Relaxed structures from a DFT study of the fcc Cu(111) / bcc W(110) junction

They can include metastable forms and reference structures, such as a clean host or a free molecule. Learned potentials proposed many of the starting structures, and made any amorphous part.

The stack (Cu50W40), relaxed in r2SCAN under constraints:
90
Lattice="4.4304 0 0 0 12.6589 0 0 0 33" pbc="T T F"
Cu 1.539 0 6.5
Cu 3.754 1.266 6.5
Cu 1.539 2.532 6.5
Cu 3.754 3.798 6.5
Cu 1.539 5.064 6.5
Cu 3.754 6.329 6.5
Cu 1.539 7.595 6.5
Cu 3.754 8.861 6.5
Cu 1.539 10.127 6.5
Cu 3.754 11.393 6.5
Cu 3.003 0 8.555
Cu 0.788 1.266 8.555
Cu 3.003 2.532 8.555
Cu 0.788 3.798 8.555
Cu 3.003 5.064 8.555
Cu 0.788 6.329 8.555
Cu 3.003 7.595 8.555
Cu 0.788 8.861 8.555
Cu 3.003 10.127 8.555
Cu 0.788 11.393 8.555
Cu 2.281 1.265 10.616
Cu 0.053 2.534 10.61
Cu 2.251 3.804 10.597
Cu 0.024 5.072 10.593
Cu 2.236 6.333 10.598
Cu 0.021 7.589 10.598
Cu 2.24 8.85 10.593
Cu 0.037 10.118 10.598
Cu 2.269 11.388 10.61
Cu 0.066 12.657 10.616
Cu 3.72 3.823 12.641
Cu 1.45 5.089 12.645
Cu 3.667 8.835 12.644
Cu 1.508 10.1 12.642
Cu 3.822 1.267 12.679
Cu 1.57 2.543 12.66
Cu 3.636 6.339 12.669
Cu 1.422 7.585 12.668
Cu 3.788 11.381 12.661
Cu 1.608 12.656 12.68
Cu 3.177 2.535 14.72
Cu 0.784 3.784 14.68
Cu 2.833 5.037 14.716
Cu 0.619 8.884 14.715
Cu 3.004 10.136 14.679
Cu 0.968 11.384 14.722
Cu 1.083 1.271 14.783
Cu 0.518 6.313 14.773
Cu 2.733 7.61 14.773
Cu 3.301 12.649 14.784
W 4.096 1.429 16.985
W 1.901 3.013 16.964
W 4.145 4.592 16.96
W 1.95 6.172 16.978
W 4.165 7.753 16.977
W 1.929 9.334 16.96
W 4.116 10.915 16.964
W 1.88 12.501 16.985
W 1.902 1.427 19.212
W 4.125 3.009 19.208
W 1.921 4.59 19.207
W 4.145 6.172 19.211
W 1.93 7.755 19.211
W 4.136 9.337 19.207
W 1.91 10.918 19.208
W 4.117 12.501 19.212
W 4.127 1.426 21.459
W 1.914 3.008 21.459
W 4.133 4.59 21.458
W 1.92 6.172 21.459
W 4.135 7.755 21.459
W 1.918 9.337 21.458
W 4.13 10.919 21.459
W 1.912 12.502 21.459
W 1.916 1.425 23.712
W 4.132 3.008 23.712
W 1.916 4.59 23.712
W 4.132 6.173 23.712
W 1.916 7.755 23.712
W 4.132 9.337 23.712
W 1.916 10.92 23.712
W 4.132 12.502 23.712
W 4.132 1.425 25.965
W 1.916 3.008 25.965
W 4.132 4.59 25.965
W 1.916 6.173 25.965
W 4.132 7.755 25.965
W 1.916 9.337 25.965
W 4.132 10.92 25.965
W 1.916 12.502 25.965

The stack (Cu48W40), relaxed in r2SCAN under constraints:
88
Lattice="4.4304 0 0 0 12.6589 0 0 0 33" pbc="T T F"
Cu 1.539 0 6.5
Cu 3.754 1.266 6.5
Cu 1.539 2.532 6.5
Cu 3.754 3.798 6.5
Cu 1.539 5.064 6.5
Cu 3.754 6.329 6.5
Cu 1.539 7.595 6.5
Cu 3.754 8.861 6.5
Cu 1.539 10.127 6.5
Cu 3.754 11.393 6.5
Cu 3.003 0 8.555
Cu 0.788 1.266 8.555
Cu 3.003 2.532 8.555
Cu 0.788 3.798 8.555
Cu 3.003 5.064 8.555
Cu 0.788 6.329 8.555
Cu 3.003 7.595 8.555
Cu 0.788 8.861 8.555
Cu 3.003 10.127 8.555
Cu 0.788 11.393 8.555
Cu 2.265 1.257 10.589
Cu 0.084 2.533 10.603
Cu 2.313 3.798 10.615
Cu 0.088 5.063 10.606
Cu 2.271 6.338 10.591
Cu 0.022 7.614 10.587
Cu 2.218 8.877 10.604
Cu 4.425 10.129 10.621
Cu 2.215 11.38 10.607
Cu 0.017 12.641 10.588
Cu 1.448 0.019 12.624
Cu 3.772 1.277 12.615
Cu 3.788 6.325 12.621
Cu 1.462 7.583 12.618
Cu 1.653 2.528 12.675
Cu 3.912 3.799 12.716
Cu 1.663 5.075 12.685
Cu 3.594 8.84 12.676
Cu 1.345 10.127 12.712
Cu 3.586 11.418 12.685
Cu 2.655 0.592 14.68
Cu 0.297 2.22 14.689
Cu 2.465 3.78 14.698
Cu 0.284 5.334 14.691
Cu 2.629 6.951 14.681
Cu 0.547 8.567 14.686
Cu 2.804 10.111 14.694
Cu 0.558 11.649 14.688
W 0.42 0.61 16.738
W 2.634 2.19 16.744
W 2.634 5.364 16.746
W 0.42 6.945 16.737
W 2.636 8.524 16.749
W 0.42 3.777 16.754
W 0.419 10.106 16.761
W 2.635 11.689 16.752
W 2.635 0.613 18.977
W 0.417 2.194 18.977
W 2.631 3.777 18.98
W 0.417 5.36 18.978
W 2.635 6.942 18.977
W 0.422 8.523 18.981
W 2.638 10.106 18.984
W 0.422 11.69 18.981
W 0.42 0.613 21.23
W 2.635 2.195 21.23
W 0.419 3.777 21.23
W 2.635 5.359 21.23
W 0.42 6.941 21.23
W 2.636 8.524 21.231
W 0.421 10.107 21.232
W 2.636 11.689 21.231
W 2.636 0.613 23.485
W 0.421 2.195 23.485
W 2.636 3.777 23.485
W 0.421 5.36 23.485
W 2.636 6.942 23.485
W 0.421 8.524 23.485
W 2.636 10.107 23.485
W 0.421 11.689 23.485
W 0.421 0.613 25.738
W 2.636 2.195 25.738
W 0.421 3.777 25.738
W 2.636 5.36 25.738
W 0.421 6.942 25.738
W 2.636 8.524 25.738
W 0.421 10.107 25.738
W 2.636 11.689 25.738

The stack (Cu50W40), relaxed in r2SCAN under constraints:
90
Lattice="4.4304 0 0 0 12.6589 0 0 0 33" pbc="T T F"
Cu 1.539 0 6.5
Cu 3.754 1.266 6.5
Cu 1.539 2.532 6.5
Cu 3.754 3.798 6.5
Cu 1.539 5.064 6.5
Cu 3.754 6.329 6.5
Cu 1.539 7.595 6.5
Cu 3.754 8.861 6.5
Cu 1.539 10.127 6.5
Cu 3.754 11.393 6.5
Cu 3.003 0 8.555
Cu 0.788 1.266 8.555
Cu 3.003 2.532 8.555
Cu 0.788 3.798 8.555
Cu 3.003 5.064 8.555
Cu 0.788 6.329 8.555
Cu 3.003 7.595 8.555
Cu 0.788 8.861 8.555
Cu 3.003 10.127 8.555
Cu 0.788 11.393 8.555
Cu 2.286 1.266 10.599
Cu 0.07 2.531 10.599
Cu 2.27 3.8 10.598
Cu 0.033 5.071 10.599
Cu 2.231 6.338 10.602
Cu 0.008 7.598 10.605
Cu 2.223 8.857 10.606
Cu 0.017 10.119 10.602
Cu 2.25 11.386 10.6
Cu 0.057 12.657 10.599
Cu 1.502 5.034 12.644
Cu 3.724 11.427 12.644
Cu 1.566 0.03 12.652
Cu 3.813 1.277 12.676
Cu 1.596 2.52 12.674
Cu 3.777 3.769 12.65
Cu 3.655 6.316 12.658
Cu 1.407 7.594 12.674
Cu 3.624 8.867 12.673
Cu 1.445 10.146 12.657
Cu 2.386 3.828 14.721
Cu 0.001 5.08 14.685
Cu 2.039 6.329 14.726
Cu 4.27 10.134 14.719
Cu 2.237 11.382 14.685
Cu 0.188 12.636 14.728
Cu 2.499 1.255 14.784
Cu 0.277 2.553 14.779
Cu 4.138 7.594 14.784
Cu 1.929 8.872 14.781
W 1.059 1.131 16.983
W 3.276 2.712 16.981
W 1.081 4.291 16.963
W 3.324 5.871 16.966
W 1.128 7.455 16.985
W 3.343 9.042 16.984
W 1.107 10.627 16.964
W 3.294 12.208 16.965
W 3.294 1.128 19.214
W 1.08 2.712 19.214
W 3.304 4.294 19.21
W 1.099 5.875 19.21
W 3.323 7.457 19.214
W 1.107 9.042 19.213
W 3.313 10.624 19.21
W 1.087 12.205 19.21
W 1.088 1.128 21.461
W 3.304 2.711 21.461
W 1.091 4.294 21.461
W 3.31 5.876 21.461
W 1.097 7.458 21.461
W 3.312 9.041 21.461
W 1.094 10.623 21.461
W 3.306 12.205 21.461
W 3.307 1.128 23.714
W 1.092 2.711 23.714
W 3.307 4.293 23.714
W 1.092 5.875 23.714
W 3.307 7.458 23.714
W 1.092 9.04 23.714
W 3.307 10.623 23.714
W 1.092 12.205 23.714
W 1.092 1.128 25.967
W 3.307 2.711 25.967
W 1.092 4.293 25.967
W 3.307 5.875 25.967
W 1.092 7.458 25.967
W 3.307 9.04 25.967
W 1.092 10.623 25.967
W 3.307 12.205 25.967

The stack (Cu49W40), relaxed in r2SCAN under constraints:
89
Lattice="4.4304 0 0 0 12.6589 0 0 0 33" pbc="T T F"
Cu 1.539 0 6.5
Cu 3.754 1.266 6.5
Cu 1.539 2.532 6.5
Cu 3.754 3.798 6.5
Cu 1.539 5.064 6.5
Cu 3.754 6.329 6.5
Cu 1.539 7.595 6.5
Cu 3.754 8.861 6.5
Cu 1.539 10.127 6.5
Cu 3.754 11.393 6.5
Cu 3.003 0 8.555
Cu 0.788 1.266 8.555
Cu 3.003 2.532 8.555
Cu 0.788 3.798 8.555
Cu 3.003 5.064 8.555
Cu 0.788 6.329 8.555
Cu 3.003 7.595 8.555
Cu 0.788 8.861 8.555
Cu 3.003 10.127 8.555
Cu 0.788 11.393 8.555
Cu 2.235 1.27 10.589
Cu 0.025 2.549 10.59
Cu 2.255 3.821 10.604
Cu 0.054 5.078 10.614
Cu 2.264 6.336 10.605
Cu 0.038 7.602 10.597
Cu 2.256 8.865 10.603
Cu 0.042 10.117 10.613
Cu 2.249 11.375 10.604
Cu 0.024 12.648 10.593
Cu 3.719 1.276 12.602
Cu 1.494 2.586 12.622
Cu 1.484 7.597 12.635
Cu 1.51 12.622 12.615
Cu 3.717 3.861 12.676
Cu 1.52 5.132 12.721
Cu 3.73 6.365 12.678
Cu 3.677 8.826 12.687
Cu 1.472 10.071 12.708
Cu 3.712 11.341 12.661
Cu 1.479 1.27 14.648
Cu 3.404 0.017 14.676
Cu 3.983 2.529 14.699
Cu 0.958 11.389 14.735
Cu 1.997 3.825 14.755
Cu 4.39 5.208 14.771
Cu 2.399 6.758 14.763
Cu 0.622 8.551 14.755
Cu 3.008 10.036 14.76
W 0.342 6.853 16.823
W 2.569 8.427 16.833
W 0.345 0.518 16.887
W 2.561 2.094 16.891
W 0.346 3.676 16.902
W 2.56 5.262 16.877
W 0.347 10.015 16.885
W 2.561 11.597 16.898
W 2.562 0.516 19.126
W 0.344 2.099 19.126
W 2.557 3.684 19.122
W 0.342 5.27 19.103
W 2.56 6.849 19.085
W 0.35 8.424 19.088
W 2.566 10.005 19.108
W 0.35 11.591 19.123
W 0.347 0.515 21.367
W 2.562 2.1 21.367
W 0.346 3.685 21.364
W 2.561 5.268 21.358
W 0.346 6.848 21.353
W 2.562 8.426 21.354
W 0.348 10.006 21.36
W 2.562 11.59 21.365
W 2.563 0.516 23.615
W 0.347 2.099 23.615
W 2.563 3.681 23.615
W 0.347 5.263 23.615
W 2.563 6.846 23.615
W 0.347 8.428 23.615
W 2.563 10.01 23.615
W 0.347 11.593 23.615
W 0.347 0.516 25.868
W 2.563 2.099 25.868
W 0.347 3.681 25.868
W 2.563 5.263 25.868
W 0.347 6.846 25.868
W 2.563 8.428 25.868
W 0.347 10.01 25.868
W 2.563 11.593 25.868

One of the parted halves (W40), relaxed in r2SCAN with the first 16 atoms held:
40
Lattice="4.4304 0 0 0 12.6589 0 0 0 33" pbc="T T F"
W 1.916 1.425 23.712
W 4.132 3.008 23.712
W 1.916 4.59 23.712
W 4.132 6.173 23.712
W 1.916 7.755 23.712
W 4.132 9.337 23.712
W 1.916 10.92 23.712
W 4.132 12.502 23.712
W 4.132 1.425 25.965
W 1.916 3.008 25.965
W 4.132 4.59 25.965
W 1.916 6.173 25.965
W 4.132 7.755 25.965
W 1.916 9.337 25.965
W 4.132 10.92 25.965
W 1.916 12.502 25.965
W 4.133 1.426 17.022
W 1.917 3.008 17.023
W 4.132 4.59 17.022
W 1.917 6.172 17.022
W 4.132 7.754 17.023
W 1.917 9.337 17.023
W 4.132 10.92 17.023
W 1.917 12.502 17.022
W 1.917 1.425 19.203
W 4.132 3.008 19.203
W 1.917 4.59 19.203
W 4.132 6.173 19.203
W 1.916 7.755 19.203
W 4.132 9.337 19.203
W 1.917 10.92 19.203
W 4.132 12.502 19.203
W 4.132 1.426 21.458
W 1.917 3.008 21.458
W 4.132 4.59 21.458
W 1.917 6.172 21.458
W 4.132 7.755 21.458
W 1.917 9.337 21.458
W 4.132 10.92 21.458
W 1.917 12.502 21.458
